Relaxed structures from a DFT study of a Si dangling bond (backed by two Si and one Ge) near the interface of HfO2/SiO2 on Si0.75Ge0.25(001) strained to Si

They can include metastable forms and reference structures, such as a clean host or a free molecule. Learned potentials proposed many of the starting structures, and made any amorphous part.

A reaction's end (FGe22H4Hf33O130Si100, net moment 1 μB), relaxed in r2SCAN:
290
Lattice="10.8885 0 0 0 10.8885 0 1.0626 -0.3853 38.1647" pbc="T T T"
O 2.855 2.779 0.073
O 8.326 8.148 0.12
Si 4.06 3.878 0.208
Si 9.488 9.287 0.185
Si 1.605 1.763 0.317
Si 2.014 7.077 0.281
Si 4.088 9.406 0.269
Si 7.217 6.995 0.39
Si 7.516 1.818 0.475
Si 9.159 3.588 0.474
Ge 2.843 0.073 1.531
Si 0.261 8.158 1.486
Si 8.532 0.069 1.623
Si 5.693 2.794 1.596
Si 3.087 5.524 1.624
Ge 5.606 8.199 1.621
Ge 8.32 5.406 1.721
Ge 0.083 2.772 1.756
Si 4.313 1.392 2.925
Si 9.828 6.807 2.948
Ge 1.577 4.228 2.984
Si 1.538 9.538 2.959
Ge 7.04 9.631 2.958
Si 6.934 4.108 3.124
Si 4.354 6.822 3.098
Si 9.785 1.309 3.164
Ge 2.954 2.755 4.345
Ge 8.425 8.178 4.336
Si 5.634 0.06 4.361
Si 8.366 2.73 4.416
Si 0.223 5.526 4.421
Si 2.932 8.216 4.358
Si 0.279 -0.028 4.46
Si 5.672 5.491 4.503
Si 6.998 1.384 5.743
Si 1.589 6.869 5.745
Si 1.613 1.386 5.791
Si 4.281 4.123 5.775
Si 9.759 4.113 5.767
Si 7.066 6.848 5.812
Si 9.764 9.536 5.765
Si 4.309 9.565 5.756
Ge 8.378 0.02 7.127
Ge 5.636 2.736 7.134
Si 0.236 2.751 7.148
Si 2.994 0.061 7.153
Ge 2.93 5.499 7.154
Si 8.437 5.491 7.159
Ge 0.206 8.165 7.16
Si 5.683 8.213 7.155
Si 9.764 1.386 8.513
Si 1.571 4.12 8.543
Ge 7.028 4.137 8.527
Si 4.344 6.838 8.536
Ge 1.599 9.585 8.529
Si 4.322 1.387 8.577
Si 9.753 6.814 8.59
Si 7.034 9.552 8.556
Si 5.719 0.048 9.931
Si 11.066 0.018 9.897
Ge 8.389 2.718 9.936
Si 2.978 2.807 9.895
Si 5.664 5.486 9.932
Si 11.125 5.464 9.946
Ge 2.993 8.198 9.946
Si 8.391 8.199 9.934
Si 1.578 1.41 11.125
Si 4.345 4.128 11.346
Si 9.729 4.126 11.281
Si 1.595 6.828 11.317
Si 7.019 6.843 11.279
Si 4.398 9.586 11.289
Si 9.73 9.558 11.341
Si 7.038 1.362 11.39
Ge 2.975 0.12 12.516
Ge 11.087 2.67 12.542
Ge 8.361 5.485 12.69
Si 3.016 5.553 12.684
Ge 5.715 8.215 12.742
Si 11.126 8.195 12.677
Si 8.38 -0.005 12.79
Si 5.702 2.751 12.757
Ge 1.603 4.093 13.86
Si 1.67 9.599 13.893
Si 4.336 1.343 14.071
Si 9.812 1.322 14.074
Si 9.779 6.853 14.069
Si 7.023 4.114 14.172
Si 4.285 6.917 14.171
Ge 7.091 9.538 14.347
Si 2.688 2.535 15.209
Si 10.964 5.222 15.222
Si 0.599 0.194 15.328
Si 8.758 2.975 15.323
Si 3.303 8.758 15.337
Si 5.083 10.402 15.343
Si 5.879 5.778 15.453
Si 8.301 7.84 15.623
O 1.613 1.413 15.712
O 9.866 4.111 15.791
O 7.105 6.767 15.91
H 0.853 5.828 16.324
O 3.081 3.334 16.565
O 8.241 2.196 16.665
O 2.531 8.616 16.822
O 11.321 10.325 16.791
O 5.111 5.445 16.855
O 8.985 8.109 17.098
Si 1.37 9.352 17.696
O 6.512 3.59 17.954
Si 7.893 2.762 18.143
Si 2.617 3.374 18.112
O 10.113 5.952 18.146
Si 5.334 4.66 18.244
O 1.102 3.977 18.263
Si 9.841 7.533 18.361
O 11.277 8.296 18.418
O 9.251 3.528 18.634
O 2.699 1.87 18.694
O 3.863 4.189 18.782
Si 10.538 4.527 18.816
O 2.203 10.168 18.889
O 7.471 1.594 19.142
O 5.959 5.567 19.425
H 3.518 9.366 19.369
F 4.331 8.851 19.576
Si 2.142 0.747 19.692
O 9.031 7.772 19.765
O 0.607 1.168 19.997
O 6.694 10.153 20.102
Si 7.553 0.602 20.405
O 10.721 4.777 20.389
O 9.147 0.292 20.57
O 3 0.574 21.031
Si 6.332 5.189 20.959
Si 10.423 1.035 21.187
O 7.783 4.549 21.249
Hf 5.852 8.832 21.295
Si 9.116 8.016 21.373
O 5.226 4.144 21.561
O 6.259 6.66 21.654
O 7.094 1.256 21.799
O 3.206 5.76 21.827
O 10.256 8.985 21.818
O 10.063 2.432 22.007
Hf 9.679 4.481 21.983
O 7.719 8.557 22.1
O 9.256 6.597 22.21
O 4.119 8.229 22.207
O 2.797 3.136 22.305
Si 3.841 4.354 22.337
O 1.51 7.716 22.289
O 11.082 0.3 22.472
Si 2.953 7.165 22.571
O 5.367 10.277 22.666
Hf 3.118 1.03 22.977
O 11.256 4.832 23.296
Hf 0.651 9.241 23.293
Hf 7.502 6.648 23.449
O 2.54 9.964 23.451
Hf 6.547 0.844 23.655
O 4.874 1.958 23.717
O 1.566 1.828 23.913
O 3.806 4.576 23.998
O 6.431 5.001 23.964
Hf 10.411 1.549 24.094
O 8.391 1.991 24.137
O 8.822 4.862 24.078
O 3.268 7.154 24.238
Hf 4.431 9.162 24.235
Hf 1.805 3.84 24.336
O 5.835 7.581 24.258
O 11.414 7.826 24.814
Hf 10.374 6.037 24.878
O 8.667 7.443 24.919
O 10.592 10.61 24.87
O 6.191 10.138 25.004
O 3.683 0.356 25.189
Hf 7.476 3.604 25.152
Hf 4.999 5.896 25.152
O 10.956 3.073 25.409
O 1.32 5.476 25.632
O 6.554 1.661 25.67
Hf 4.511 2.196 25.864
O 2.687 3.016 26.057
O 5.56 3.998 26.081
O 3.671 8.775 26.149
Hf 2.117 7.311 26.16
O 6.663 6.252 26.491
O 3.717 6.01 26.671
O 9.728 5.987 26.749
O 8.567 9.762 26.655
Hf 6.783 -0.249 26.877
Hf 8.253 7.576 26.919
Hf 10.485 10.415 26.931
O 1.42 0.77 26.984
O 1.243 9.115 27.01
Hf 2.988 10.467 27.03
O 7.961 3.743 27.051
O 9.894 1.445 27.179
Hf 0.908 2.71 27.306
O 4.663 0.878 27.487
O 6.453 8.816 27.692
Hf 6.479 4.902 28.051
O 1.914 6.902 28.228
O 9.939 7.935 28.156
O 7.233 1.12 28.322
O 10.354 3.907 28.345
Hf 8.843 2.485 28.517
O 2.205 3.79 28.474
O 4.872 3.656 28.609
Hf 3.346 5.47 28.649
O 7.988 6.163 28.709
Hf 9.919 5.85 28.893
O 5.194 6.382 29.003
O 2.741 9.717 28.997
O 10.584 10.328 29.016
Hf 11.687 8.506 29.116
Hf 5.569 1.862 29.348
O 0.897 1.859 29.492
Hf 5.739 8.326 29.529
O 7.27 3.453 29.551
O 5.377 10.479 29.806
O 3.698 1.496 30.039
Hf 2.331 2.961 30.348
O 11.029 6.935 30.259
O 9.247 1.867 30.415
O 2.875 5.104 30.537
O 7.357 8.214 30.508
Hf 10.87 0.483 30.725
Hf 3.567 10.351 30.656
O 9.512 4.653 30.884
O 4.371 8.461 31.026
O 0.901 9.355 31.025
O 5.828 2.487 31.383
Hf 7.903 3.231 31.538
O 1.921 0.85 31.748
O 1.03 3.675 31.804
Si 10.551 4.493 32.101
Si 7.686 8.402 32.078
O 3.48 3.371 32.219
O 7.05 4.918 32.217
O 9.147 7.841 32.346
Hf 11.14 7.86 32.279
O 9.858 0.084 32.421
O 2.367 7.201 32.404
O 7.436 9.947 32.463
Hf 2.488 5.173 32.608
Si 4.81 2.589 32.659
O 7.786 1.7 32.781
O 11.209 5.805 32.765
O 3.184 9.828 32.84
O 6.475 7.583 32.89
O 4.238 1.108 33.036
Si 8.387 0.239 33.069
Si 2.725 0.467 33.133
O 4.702 5.935 33.087
Hf 4.03 7.943 33.095
O 9.734 3.578 33.204
Si 6.352 5.931 33.229
O 5.426 3.309 33.989
O 11.182 8.713 34.072
O 1.907 0.776 34.456
O 2.416 5.184 34.572
O 7.169 5.838 34.642
O 8.249 0.057 34.694
Si 9.961 3.429 34.863
O 3.396 7.602 34.958
O 11.49 2.88 35.202
O 8.772 2.502 35.409
O 9.622 4.909 35.405
O 9.245 7.467 35.385
O 3.473 2.541 35.473
Si 5.101 2.792 35.516
Si 10.745 8.134 35.505
Si 1.941 1.96 35.573
Si 8.474 6.058 35.598
Si 2.423 6.44 35.586
Si 7.791 1.232 35.702
O 6.178 1.558 35.659
O 11.805 6.97 35.876
O 5.442 3.792 36.764
O 10.81 9.214 36.752
O 1.854 1.274 37.04
O 2.843 5.872 37.057
O 7.866 5.986 37.104
O 8.118 0.769 37.208
H 5.806 9.595 37.23
H 10.724 3.643 37.325
O 4.038 7.922 37.957

A reaction's end (FGe22H4Hf33O130Si100, net moment 1 μB), relaxed in r2SCAN:
290
Lattice="10.8885 0 0 0 10.8885 0 1.0626 -0.3853 38.1647" pbc="T T T"
O 2.853 2.78 0.065
O 8.323 8.15 0.112
Si 4.058 3.879 0.205
Si 9.487 9.288 0.182
Si 1.603 1.765 0.313
Si 2.01 7.077 0.276
Si 4.082 9.407 0.261
Si 7.215 6.997 0.386
Si 7.514 1.82 0.469
Si 9.155 3.591 0.468
Ge 2.84 0.074 1.525
Si 0.257 8.158 1.481
Si 8.53 0.071 1.615
Si 5.69 2.794 1.591
Si 3.084 5.526 1.619
Ge 5.601 8.201 1.613
Ge 0.079 2.775 1.748
Ge 8.316 5.408 1.717
Si 4.31 1.393 2.92
Si 9.823 6.809 2.943
Ge 7.037 9.634 2.948
Ge 1.572 4.231 2.977
Si 1.533 9.539 2.953
Si 6.929 4.109 3.118
Si 4.349 6.825 3.092
Si 9.78 1.312 3.156
Ge 2.947 2.757 4.337
Ge 8.418 8.181 4.328
Si 5.635 0.062 4.353
Si 8.361 2.732 4.41
Si 0.218 5.528 4.415
Si 2.926 8.218 4.353
Si 0.273 -0.025 4.451
Si 5.664 5.493 4.496
Si 6.993 1.388 5.74
Si 1.582 6.871 5.741
Si 4.309 9.566 5.743
Si 1.606 1.388 5.782
Si 4.272 4.125 5.767
Si 9.752 4.115 5.758
Si 7.057 6.851 5.803
Si 9.756 9.54 5.756
Ge 8.375 0.023 7.123
Si 2.996 0.066 7.134
Ge 5.628 2.741 7.128
Si 0.229 2.754 7.14
Ge 2.921 5.499 7.15
Si 8.427 5.494 7.147
Si 5.673 8.211 7.149
Ge 11.085 8.17 7.154
Si 9.762 1.393 8.509
Si 1.56 4.12 8.54
Ge 7.017 4.147 8.52
Si 4.334 6.834 8.534
Ge 1.607 9.589 8.504
Si 7.022 9.556 8.544
Si 4.309 1.393 8.569
Si 9.737 6.817 8.579
Si 5.703 0.05 9.917
Si 11.093 0.029 9.874
Ge 8.374 2.725 9.925
Si 2.967 2.809 9.898
Si 5.652 5.486 9.94
Si 11.108 5.469 9.934
Ge 2.978 8.197 9.935
Si 8.373 8.202 9.925
Si 1.586 1.411 11.144
Si 9.712 4.135 11.268
Si 1.579 6.825 11.307
Si 6.991 6.861 11.287
Si 4.383 9.584 11.274
Si 9.758 9.558 11.283
Si 7.026 1.36 11.37
Si 4.334 4.119 11.359
Ge 2.983 0.108 12.539
Ge 11.07 2.684 12.535
Si 8.412 -0.009 12.708
Ge 8.335 5.492 12.683
Si 2.997 5.56 12.687
Si 11.106 8.194 12.662
Si 5.69 2.728 12.774
Ge 5.686 8.246 12.76
Ge 1.567 4.115 13.862
Si 1.634 9.602 13.885
Si 9.767 1.341 14.038
Si 4.318 1.331 14.114
Si 9.743 6.868 14.059
Si 6.99 4.127 14.163
Si 4.235 6.945 14.181
Ge 7.141 9.569 14.239
Si 2.627 2.531 15.214
Si 10.916 5.232 15.231
Si 0.521 0.196 15.288
Si 8.711 2.98 15.314
Si 5.831 5.788 15.438
Si 3.168 8.716 15.41
Si 8.247 7.871 15.614
O 1.527 1.421 15.699
O 9.825 4.11 15.788
O 7.044 6.802 15.853
Si 4.566 10.611 15.871
H 0.788 5.841 16.341
O 3.038 3.318 16.572
O 8.18 2.202 16.65
O 11.163 10.277 16.702
F 5.907 10.373 16.738
O 2.312 8.518 16.835
H 3.701 0.369 16.898
O 5.111 5.438 16.86
O 8.867 8.097 17.119
Si 1.204 9.362 17.693
O 6.452 3.553 18.008
Si 7.841 2.726 18.144
Si 2.567 3.4 18.118
O 1.045 4.003 18.225
O 10.009 5.938 18.158
Si 5.301 4.661 18.257
Si 9.722 7.518 18.379
O 11.12 8.32 18.453
O 9.2 3.494 18.639
O 2.645 1.929 18.756
O 3.811 4.237 18.775
Si 10.477 4.513 18.801
O 1.95 10.271 18.808
O 7.434 1.523 19.119
O 5.943 5.571 19.435
Si 2.036 0.757 19.669
O 8.917 7.727 19.8
O 11.415 1.257 20.029
O 6.633 10.082 20.134
Si 7.498 0.557 20.399
O 10.701 4.748 20.374
O 9.089 0.253 20.596
O 2.895 0.564 21.02
Si 6.367 5.186 20.953
Si 10.357 1.025 21.202
O 7.807 4.525 21.229
Si 9.153 7.989 21.388
Hf 5.972 8.801 21.454
O 5.259 4.155 21.577
O 6.361 6.658 21.658
O 10.335 8.944 21.729
O 7.038 1.224 21.79
O 3.225 5.752 21.808
O 10.008 2.414 22.044
Hf 9.691 4.46 21.979
O 4.124 8.225 22.033
O 9.289 6.579 22.238
O 7.82 8.576 22.223
O 2.828 3.135 22.308
Si 3.864 4.359 22.334
O 1.524 7.693 22.291
O 11.012 0.272 22.483
Si 2.987 7.178 22.515
O 5.361 10.275 22.72
Hf 3.123 1.025 22.929
O 11.267 4.81 23.292
Hf 0.665 9.226 23.266
O 2.556 9.948 23.435
Hf 7.55 6.631 23.488
Hf 6.552 0.845 23.677
O 4.875 1.952 23.729
O 1.566 1.806 23.875
O 3.814 4.593 23.993
O 6.443 4.998 23.965
Hf 10.41 1.531 24.104
O 8.384 1.974 24.15
O 8.834 4.856 24.101
O 3.316 7.198 24.191
O 5.849 7.606 24.195
Hf 1.82 3.821 24.316
Hf 4.412 9.186 24.27
O 11.436 7.821 24.803
Hf 10.403 6.026 24.879
O 8.705 7.446 24.937
O 10.612 10.594 24.88
O 6.196 10.139 25.034
Hf 5.011 5.912 25.131
O 3.691 0.327 25.201
Hf 7.477 3.598 25.157
O 10.976 3.065 25.402
O 1.354 5.472 25.612
O 6.556 1.663 25.688
Hf 4.516 2.189 25.863
O 2.692 3.003 26.042
O 5.561 4.002 26.078
Hf 2.13 7.309 26.153
O 3.69 8.763 26.173
O 6.677 6.261 26.468
O 3.733 6.015 26.653
O 8.579 9.762 26.667
O 9.767 5.987 26.755
Hf 6.794 -0.253 26.898
Hf 8.274 7.578 26.93
Hf 10.498 10.412 26.933
O 1.433 0.767 26.994
O 7.972 3.747 27.049
O 1.256 9.111 27.012
Hf 2.996 10.465 27.047
O 9.902 1.444 27.175
Hf 0.917 2.707 27.3
O 4.668 0.881 27.495
O 6.471 8.807 27.699
Hf 6.487 4.906 28.037
O 1.919 6.894 28.214
O 9.949 7.938 28.166
O 7.244 1.124 28.332
O 10.368 3.904 28.344
Hf 8.855 2.486 28.519
O 2.22 3.783 28.462
O 4.883 3.66 28.603
Hf 3.356 5.465 28.637
O 8.001 6.163 28.694
Hf 9.934 5.846 28.894
O 5.202 6.381 28.991
O 2.749 9.71 29.008
O 10.598 10.326 29.018
Hf 0.811 8.504 29.12
Hf 5.577 1.87 29.346
O 0.906 1.859 29.492
O 7.279 3.461 29.546
Hf 5.747 8.32 29.532
O 5.388 10.474 29.801
O 3.709 1.496 30.04
Hf 2.339 2.961 30.342
O 11.047 6.929 30.258
O 9.257 1.871 30.415
O 2.883 5.105 30.524
O 7.365 8.2 30.509
Hf 10.881 0.482 30.727
Hf 3.584 10.351 30.661
O 9.52 4.657 30.878
O 4.382 8.459 31.029
O 0.904 9.353 31.028
O 5.835 2.493 31.379
Hf 7.911 3.234 31.535
O 1.929 0.848 31.745
O 1.038 3.678 31.796
Si 10.559 4.494 32.096
Si 7.694 8.399 32.078
O 3.486 3.373 32.212
O 7.057 4.921 32.212
O 9.154 7.837 32.346
Hf 11.147 7.859 32.281
O 9.864 0.086 32.42
O 2.375 7.203 32.402
O 7.444 9.946 32.453
Hf 2.495 5.175 32.601
Si 4.816 2.592 32.654
O 7.789 1.699 32.773
O 11.216 5.804 32.763
O 3.196 9.829 32.841
O 6.482 7.584 32.893
O 4.246 1.11 33.028
Si 8.391 0.239 33.063
Si 2.733 0.468 33.132
O 4.708 5.935 33.081
Hf 4.037 7.942 33.099
O 9.738 3.578 33.196
Si 6.358 5.931 33.227
O 5.429 3.313 33.984
O 11.187 8.715 34.071
O 1.912 0.775 34.452
O 2.422 5.183 34.564
O 7.172 5.834 34.64
O 8.247 0.056 34.688
Si 9.964 3.429 34.856
O 3.4 7.599 34.957
O 11.492 2.88 35.193
O 8.773 2.501 35.399
O 9.625 4.909 35.397
O 9.248 7.466 35.378
O 3.475 2.543 35.465
Si 5.103 2.795 35.512
Si 10.748 8.133 35.502
Si 1.943 1.961 35.568
Si 8.477 6.057 35.595
Si 2.425 6.437 35.583
Si 7.791 1.233 35.696
O 6.179 1.56 35.651
O 11.806 6.967 35.867
O 10.813 9.213 36.747
O 5.443 3.794 36.76
O 1.854 1.275 37.034
O 2.841 5.868 37.053
O 7.869 5.984 37.1
O 8.117 0.771 37.201
H 5.798 9.595 37.219
H 10.718 3.646 37.317
O 4.032 7.923 37.949

A reaction's end (FGe22H3Hf33O130Si100), relaxed in r2SCAN:
289
Lattice="10.8885 0 0 0 10.8885 0 1.0626 -0.3853 38.1647" pbc="T T T"
O 2.841 2.77 0.083
O 8.309 8.141 0.131
Si 4.048 3.867 0.225
Si 9.476 9.275 0.202
Si 1.593 1.753 0.33
Si 1.998 7.062 0.295
Si 4.069 9.394 0.282
Si 7.204 6.985 0.404
Si 7.502 1.806 0.488
Si 9.142 3.576 0.487
Ge 2.826 0.061 1.543
Si 0.243 8.142 1.5
Si 8.514 0.056 1.637
Si 5.676 2.779 1.609
Si 3.07 5.511 1.64
Ge 5.587 8.185 1.631
Ge 8.302 5.394 1.735
Ge 0.066 2.759 1.766
Si 4.293 1.38 2.939
Ge 1.556 4.216 2.998
Si 9.807 6.795 2.963
Si 1.518 9.526 2.971
Ge 7.018 9.62 2.97
Si 6.914 4.096 3.135
Si 4.333 6.811 3.111
Si 9.765 1.298 3.176
Ge 8.4 8.165 4.348
Si 5.612 0.047 4.375
Ge 2.93 2.741 4.357
Si 8.344 2.718 4.428
Si 0.2 5.512 4.435
Si 2.909 8.204 4.371
Si 0.256 -0.041 4.47
Si 5.648 5.477 4.515
Si 1.586 1.372 5.803
Si 6.973 1.374 5.756
Si 4.255 4.11 5.786
Si 9.732 4.101 5.78
Si 7.039 6.836 5.824
Si 1.563 6.858 5.758
Si 9.738 9.524 5.775
Si 4.283 9.553 5.768
Ge 8.354 0.008 7.138
Ge 5.609 2.725 7.147
Si 2.964 0.047 7.165
Si 0.207 2.737 7.159
Ge 2.903 5.486 7.163
Si 8.407 5.478 7.171
Si 5.654 8.2 7.165
Ge 11.065 8.152 7.172
Si 9.734 1.375 8.527
Si 1.539 4.108 8.55
Ge 6.996 4.128 8.544
Si 4.313 6.825 8.545
Ge 1.567 9.572 8.542
Si 4.29 1.375 8.586
Si 9.719 6.803 8.602
Si 7.005 9.54 8.562
Si 5.687 0.032 9.934
Si 11.034 0.007 9.912
Si 2.945 2.796 9.902
Si 5.629 5.479 9.948
Si 8.355 8.188 9.946
Ge 8.355 2.704 9.95
Si 11.09 5.449 9.951
Ge 2.957 8.178 9.956
Si 1.548 1.401 11.136
Si 9.695 4.118 11.29
Si 1.556 6.807 11.328
Si 6.979 6.84 11.3
Si 4.366 9.566 11.287
Si 6.998 1.345 11.397
Si 4.306 4.119 11.355
Si 9.691 9.547 11.352
Ge 2.949 0.103 12.511
Ge 11.05 2.662 12.551
Si 2.969 5.53 12.704
Ge 8.326 5.477 12.702
Si 11.086 8.179 12.681
Si 8.334 -0.023 12.8
Si 5.659 2.738 12.759
Ge 5.668 8.203 12.762
Ge 1.56 4.069 13.892
Si 1.636 9.588 13.878
Si 4.285 1.338 14.069
Si 9.766 1.317 14.07
Si 9.741 6.846 14.085
Si 6.979 4.099 14.17
Si 4.227 6.901 14.189
Ge 7.041 9.529 14.364
Si 2.636 2.498 15.239
Si 10.916 5.208 15.241
Si 0.54 0.169 15.305
Si 8.707 2.962 15.33
Si 3.24 8.75 15.355
Si 5.04 10.41 15.383
Si 5.832 5.753 15.455
Si 8.251 7.826 15.634
O 1.568 1.366 15.746
O 9.812 4.098 15.805
O 7.055 6.749 15.889
H 0.794 5.818 16.347
O 3.062 3.301 16.582
O 8.175 2.183 16.665
O 11.18 10.238 16.711
O 2.467 8.645 16.831
F 5.263 -0.017 16.912
O 5.106 5.409 16.875
O 8.895 8.066 17.13
Si 1.267 9.357 17.688
O 6.477 3.552 18.038
Si 2.592 3.373 18.128
Si 7.855 2.709 18.163
O 1.067 3.969 18.237
O 10.03 5.9 18.166
Si 5.312 4.646 18.278
Si 9.782 7.488 18.369
O 11.214 8.241 18.385
O 2.678 1.895 18.749
O 9.225 3.458 18.654
O 3.826 4.211 18.798
Si 10.5 4.479 18.813
O 1.949 10.258 18.844
O 7.446 1.505 19.134
O 5.947 5.569 19.451
Si 2.062 0.75 19.688
O 8.999 7.729 19.798
O 0.561 1.273 20.054
O 6.666 10.066 20.147
Si 7.526 0.543 20.415
O 10.725 4.724 20.385
O 9.122 0.251 20.602
O 2.922 0.561 21.038
Si 6.383 5.18 20.965
Si 10.384 1.026 21.218
O 7.827 4.523 21.238
Si 9.191 7.983 21.393
Hf 5.994 8.793 21.471
O 5.279 4.148 21.594
O 6.378 6.652 21.671
O 7.07 1.207 21.809
O 3.247 5.747 21.824
O 10.361 8.946 21.751
Hf 9.712 4.455 21.991
O 4.144 8.221 22.048
O 10.025 2.409 22.065
O 9.318 6.571 22.245
O 7.85 8.562 22.219
O 2.847 3.131 22.326
O 1.544 7.687 22.312
Si 3.884 4.354 22.351
O 11.039 0.272 22.499
Si 3.008 7.174 22.532
O 5.387 10.268 22.737
Hf 3.142 1.023 22.948
O 11.287 4.805 23.307
Hf 0.688 9.224 23.287
Hf 7.575 6.626 23.495
O 2.579 9.945 23.452
Hf 6.573 0.84 23.695
O 4.896 1.948 23.744
O 1.585 1.803 23.895
O 3.835 4.589 24.009
O 6.464 4.997 23.98
Hf 10.429 1.529 24.12
O 8.854 4.853 24.112
O 8.403 1.971 24.169
O 3.34 7.195 24.208
O 5.874 7.603 24.204
Hf 1.84 3.818 24.333
Hf 4.433 9.181 24.285
O 11.456 7.817 24.821
Hf 10.424 6.022 24.893
O 8.724 7.441 24.948
O 10.63 10.59 24.895
Hf 5.033 5.911 25.144
O 6.214 10.136 25.051
O 3.71 0.326 25.219
Hf 7.497 3.595 25.173
O 10.993 3.063 25.418
O 1.373 5.469 25.627
O 6.574 1.66 25.706
Hf 4.535 2.187 25.881
O 2.711 3 26.059
O 5.581 4 26.091
Hf 2.15 7.305 26.17
O 3.709 8.76 26.189
O 6.694 6.259 26.484
O 3.753 6.011 26.668
O 8.597 9.757 26.682
O 9.783 5.982 26.768
Hf 6.812 -0.258 26.916
Hf 8.292 7.573 26.943
Hf 10.515 10.407 26.949
O 1.449 0.763 27.009
O 1.274 9.107 27.028
O 7.99 3.744 27.066
Hf 3.014 10.461 27.063
O 9.918 1.44 27.192
Hf 0.932 2.703 27.315
O 4.685 0.878 27.513
O 6.487 8.804 27.716
Hf 6.503 4.902 28.051
O 1.937 6.89 28.23
O 9.967 7.932 28.179
O 7.26 1.119 28.35
O 10.383 3.9 28.361
Hf 8.87 2.482 28.536
O 2.234 3.777 28.478
O 4.897 3.655 28.613
Hf 3.372 5.458 28.652
O 8.017 6.159 28.708
Hf 9.949 5.841 28.909
O 5.217 6.375 29.007
O 2.764 9.706 29.026
O 10.612 10.321 29.033
Hf 0.827 8.499 29.136
Hf 5.591 1.866 29.362
O 0.916 1.854 29.507
Hf 5.758 8.315 29.547
O 7.292 3.455 29.561
O 5.402 10.471 29.819
O 3.721 1.494 30.055
O 11.06 6.924 30.273
O 9.27 1.867 30.432
Hf 2.349 2.955 30.358
O 2.897 5.099 30.539
O 7.375 8.191 30.525
Hf 10.892 0.477 30.743
Hf 3.599 10.348 30.678
O 9.529 4.653 30.894
O 4.395 8.456 31.047
O 0.912 9.348 31.045
O 5.843 2.491 31.396
Hf 7.921 3.23 31.551
O 1.939 0.843 31.76
O 1.046 3.674 31.811
Si 10.567 4.49 32.112
Si 7.702 8.391 32.094
O 3.493 3.366 32.229
O 7.064 4.916 32.227
Hf 11.155 7.855 32.298
O 9.872 0.08 32.435
O 2.383 7.199 32.417
O 9.162 7.83 32.362
O 7.452 9.939 32.467
Hf 2.504 5.17 32.616
Si 4.824 2.587 32.671
O 7.797 1.693 32.787
O 11.224 5.8 32.78
O 6.49 7.577 32.91
O 3.204 9.824 32.858
O 4.254 1.104 33.043
Si 8.399 0.232 33.078
Si 2.741 0.463 33.148
O 4.714 5.929 33.095
Hf 4.044 7.937 33.116
O 9.744 3.573 33.211
Si 6.364 5.924 33.242
O 5.433 3.308 34.003
O 11.189 8.709 34.09
O 1.916 0.769 34.465
O 2.428 5.176 34.578
O 8.252 0.049 34.702
O 7.174 5.825 34.656
Si 9.966 3.421 34.872
O 3.405 7.59 34.974
O 11.495 2.873 35.209
O 8.776 2.493 35.413
O 9.627 4.901 35.415
O 9.249 7.457 35.396
O 3.477 2.533 35.481
Si 5.104 2.786 35.53
Si 10.748 8.125 35.52
Si 1.944 1.952 35.584
Si 8.478 6.048 35.612
Si 2.428 6.428 35.599
Si 7.793 1.225 35.711
O 6.181 1.552 35.665
O 11.809 6.96 35.881
O 5.439 3.781 36.782
O 10.809 9.2 36.769
O 1.849 1.264 37.048
O 2.838 5.856 37.069
O 7.865 5.973 37.115
O 8.116 0.761 37.215
H 5.785 9.582 37.24
H 10.705 3.629 37.335
O 4.017 7.911 37.971
